Relaxed structures from a DFT study of Ga on Co's site in Co (P63/mmc)

They can include metastable forms and reference structures, such as a clean host or a free molecule. Learned potentials proposed many of the starting structures, and made any amorphous part.

A periodic cell (Co95Ga, net moment 159.6 μB), relaxed in RPBE:
96
Lattice="10.0649 0 0 -5.0325 8.7165 0 0 0 12.2159" pbc="T T T"
Co 2.55 1.45 1.013
Co 7.523 1.45 1.013
Ga 0.004 1.454 1.013
Co 5.036 1.455 1.013
Co 3.784 3.636 1.013
Co 6.289 3.636 1.013
Co -1.266 3.661 1.013
Co 1.273 3.661 1.013
Co -2.514 5.811 1.013
Co 0.004 5.824 1.013
Co 2.521 5.812 1.013
Co 5.036 5.806 1.013
Co -3.752 7.968 1.013
Co -1.245 7.986 1.013
Co 1.253 7.986 1.013
Co 3.759 7.968 1.013
Co 3.783 0.725 3.05
Co 6.289 0.725 3.05
Co 2.523 2.909 3.048
Co 7.549 2.909 3.049
Co -1.255 5.092 3.05
Co 1.262 5.092 3.05
Co -2.508 7.262 3.049
Co 2.515 7.262 3.049
Co 5.036 7.261 3.048
Co 1.272 0.721 3.092
Co 8.8 0.721 3.092
Co 0.004 2.919 3.092
Co 5.036 2.906 3.05
Co 3.778 5.086 3.05
Co 6.294 5.086 3.05
Co 0.004 7.265 3.055
Co 0.004 1.454 5.105
Co 2.523 1.453 5.083
Co 5.036 1.454 5.086
Co 7.55 1.453 5.083
Co -1.255 3.636 5.083
Co 1.262 3.636 5.083
Co 3.778 3.633 5.087
Co 6.294 3.633 5.086
Co -2.513 5.812 5.086
Co 0.004 5.813 5.088
Co 2.52 5.812 5.086
Co 5.036 5.812 5.086
Co -3.769 7.989 5.083
Co -1.254 7.991 5.088
Co 1.261 7.991 5.088
Co 3.776 7.989 5.083
Co 1.266 0.725 7.121
Co 3.779 0.727 7.12
Co 6.293 0.727 7.12
Co 8.806 0.725 7.121
Co 0.004 2.911 7.121
Co 2.519 2.906 7.12
Co 5.036 2.906 7.12
Co 7.553 2.906 7.121
Co -1.254 5.087 7.121
Co 1.261 5.087 7.121
Co 3.777 5.086 7.12
Co 6.295 5.086 7.121
Co -2.511 7.264 7.121
Co 0.004 7.265 7.12
Co 2.518 7.264 7.12
Co 5.036 7.266 7.121
Co 0.004 1.454 9.136
Co 2.523 1.453 9.159
Co 5.036 1.454 9.156
Co 7.55 1.453 9.159
Co -1.255 3.636 9.159
Co 1.262 3.636 9.159
Co 3.778 3.633 9.155
Co 6.294 3.633 9.155
Co -2.513 5.812 9.156
Co 0.004 5.813 9.153
Co 2.52 5.812 9.156
Co 5.036 5.812 9.155
Co -3.769 7.989 9.159
Co -1.254 7.991 9.153
Co 1.261 7.991 9.153
Co 3.776 7.99 9.159
Co 1.272 0.722 11.15
Co 0.004 2.919 11.15
Co 3.783 0.725 11.191
Co 6.289 0.725 11.192
Co 8.8 0.722 11.15
Co 2.523 2.909 11.193
Co 5.036 2.906 11.191
Co 7.549 2.909 11.193
Co -1.255 5.092 11.192
Co 1.262 5.092 11.192
Co 3.778 5.086 11.191
Co 6.295 5.086 11.191
Co -2.508 7.262 11.192
Co 0.004 7.265 11.186
Co 2.515 7.262 11.192
Co 5.036 7.261 11.193

A periodic cell (Co95Ga, net moment 154.8 μB), relaxed in RPBE:
96
Lattice="10.0649 0 0 -5.0325 8.7165 0 0 0 12.2159" pbc="T T T"
Co 2.545 1.449 1.018
Co 7.52 1.449 1.018
Ga 0 1.453 1.018
Co 5.032 1.453 1.018
Co 3.779 3.635 1.018
Co 6.286 3.635 1.018
Co -1.269 3.659 1.018
Co 1.269 3.659 1.018
Co -2.517 5.811 1.018
Co 0 5.821 1.018
Co 2.517 5.811 1.018
Co 5.032 5.805 1.018
Co -3.757 7.967 1.018
Co -1.249 7.985 1.018
Co 1.249 7.985 1.018
Co 3.757 7.967 1.018
Co 1.27 0.719 3.098
Co 3.78 0.725 3.054
Co 6.285 0.725 3.054
Co 8.795 0.719 3.098
Co 0 2.919 3.098
Co 2.519 2.907 3.054
Co 5.032 2.906 3.056
Co 7.546 2.907 3.054
Co -1.259 5.09 3.054
Co 1.259 5.09 3.054
Co 3.775 5.084 3.056
Co 6.29 5.084 3.056
Co -2.512 7.26 3.054
Co 0 7.264 3.059
Co 2.512 7.26 3.054
Co 5.032 7.26 3.054
Co 0 1.453 5.106
Co 2.519 1.452 5.09
Co 5.032 1.453 5.091
Co 7.546 1.452 5.09
Co -1.259 3.635 5.09
Co 1.259 3.635 5.09
Co 3.774 3.632 5.091
Co 6.291 3.632 5.091
Co -2.516 5.811 5.091
Co 0 5.812 5.093
Co 2.516 5.811 5.091
Co 5.032 5.812 5.091
Co -3.772 7.988 5.09
Co -1.257 7.99 5.093
Co 1.257 7.99 5.093
Co 3.772 7.988 5.09
Co 1.262 0.724 7.126
Co 3.776 0.725 7.126
Co 6.289 0.725 7.126
Co 8.803 0.724 7.126
Co 0 2.909 7.126
Co 2.516 2.905 7.126
Co 5.032 2.905 7.126
Co 7.549 2.905 7.126
Co -1.257 5.086 7.126
Co 1.257 5.086 7.126
Co 3.774 5.085 7.126
Co 6.291 5.085 7.126
Co -2.514 7.263 7.126
Co 0 7.264 7.126
Co 2.514 7.263 7.126
Co 5.032 7.264 7.126
Co 0 1.453 9.145
Co 2.519 1.452 9.162
Co 5.032 1.453 9.161
Co 7.546 1.452 9.162
Co -1.259 3.635 9.162
Co 1.259 3.635 9.162
Co 3.774 3.632 9.161
Co 6.291 3.632 9.161
Co -2.516 5.811 9.161
Co 0 5.812 9.159
Co 2.516 5.811 9.161
Co 5.032 5.812 9.161
Co -3.772 7.988 9.162
Co -1.257 7.99 9.159
Co 1.257 7.99 9.159
Co 3.772 7.988 9.162
Co 1.27 0.719 11.154
Co 3.78 0.725 11.197
Co 6.285 0.725 11.197
Co 8.795 0.719 11.154
Co 0 2.919 11.154
Co 2.519 2.907 11.198
Co 5.032 2.906 11.196
Co 7.546 2.907 11.198
Co -1.259 5.09 11.197
Co 1.259 5.09 11.197
Co 3.775 5.084 11.196
Co 6.29 5.084 11.196
Co -2.512 7.26 11.197
Co 0 7.264 11.193
Co 2.512 7.26 11.197
Co 5.032 7.26 11.198

A periodic cell (Co95Ga, net moment 148.1 μB), relaxed in PBEsol:
96
Lattice="9.825 0 0 -4.9125 8.5087 0 0 0 11.9028" pbc="T T T"
Ga 0 1.418 0.992
Co 2.483 1.416 0.992
Co 4.912 1.418 0.992
Co 7.341 1.416 0.992
Co 3.688 3.548 0.992
Co 6.137 3.548 0.992
Co -1.24 3.57 0.992
Co 1.24 3.57 0.992
Co -2.456 5.672 0.992
Co 0 5.681 0.992
Co 2.456 5.672 0.992
Co 4.912 5.668 0.992
Co -3.669 7.777 0.992
Co -1.221 7.796 0.992
Co 1.221 7.796 0.992
Co 3.669 7.777 0.992
Co 1.24 0.702 3.017
Co 3.689 0.708 2.977
Co 6.136 0.708 2.977
Co 8.585 0.702 3.017
Co 2.458 2.837 2.974
Co 4.912 2.836 2.978
Co 7.367 2.837 2.974
Co 0 2.85 3.017
Co -1.229 4.968 2.977
Co 1.229 4.968 2.977
Co 3.685 4.963 2.978
Co 6.14 4.963 2.978
Co -2.453 7.087 2.977
Co 0 7.091 2.979
Co 2.453 7.087 2.977
Co 4.912 7.088 2.974
Co 0 1.418 4.968
Co 2.459 1.417 4.962
Co 4.912 1.419 4.961
Co 7.366 1.417 4.962
Co -1.229 3.548 4.962
Co 1.229 3.548 4.962
Co 3.684 3.545 4.96
Co 6.141 3.545 4.96
Co -2.457 5.672 4.961
Co 0 5.673 4.961
Co 2.457 5.672 4.961
Co 4.912 5.673 4.96
Co -3.682 7.798 4.962
Co -1.227 7.799 4.961
Co 1.227 7.799 4.961
Co 3.682 7.798 4.962
Co 1.23 0.708 6.943
Co 3.685 0.707 6.943
Co 6.14 0.707 6.943
Co 8.595 0.708 6.943
Co 0 2.838 6.943
Co 2.456 2.836 6.943
Co 4.912 2.836 6.943
Co 7.369 2.836 6.943
Co -1.227 4.965 6.943
Co 1.227 4.965 6.943
Co 3.684 4.963 6.943
Co 6.141 4.963 6.943
Co -2.454 7.091 6.943
Co 0 7.091 6.943
Co 2.454 7.091 6.943
Co 4.912 7.091 6.943
Co 0 1.418 8.919
Co 2.459 1.417 8.924
Co 4.912 1.419 8.926
Co 7.366 1.417 8.924
Co -1.229 3.548 8.924
Co 1.229 3.548 8.924
Co 3.684 3.545 8.927
Co 6.141 3.545 8.927
Co -2.457 5.672 8.926
Co 0 5.673 8.925
Co 2.457 5.672 8.926
Co 4.912 5.673 8.927
Co -3.682 7.798 8.924
Co -1.227 7.799 8.925
Co 1.227 7.799 8.925
Co 3.682 7.798 8.924
Co 1.24 0.702 10.87
Co 3.689 0.708 10.91
Co 6.136 0.708 10.91
Co 8.585 0.702 10.87
Co 2.458 2.837 10.912
Co 4.912 2.836 10.909
Co 7.367 2.837 10.912
Co 0 2.85 10.87
Co -1.229 4.968 10.91
Co 1.229 4.968 10.91
Co 3.685 4.963 10.909
Co 6.14 4.963 10.909
Co -2.453 7.087 10.91
Co 0 7.091 10.908
Co 2.453 7.087 10.91
Co 4.912 7.088 10.912
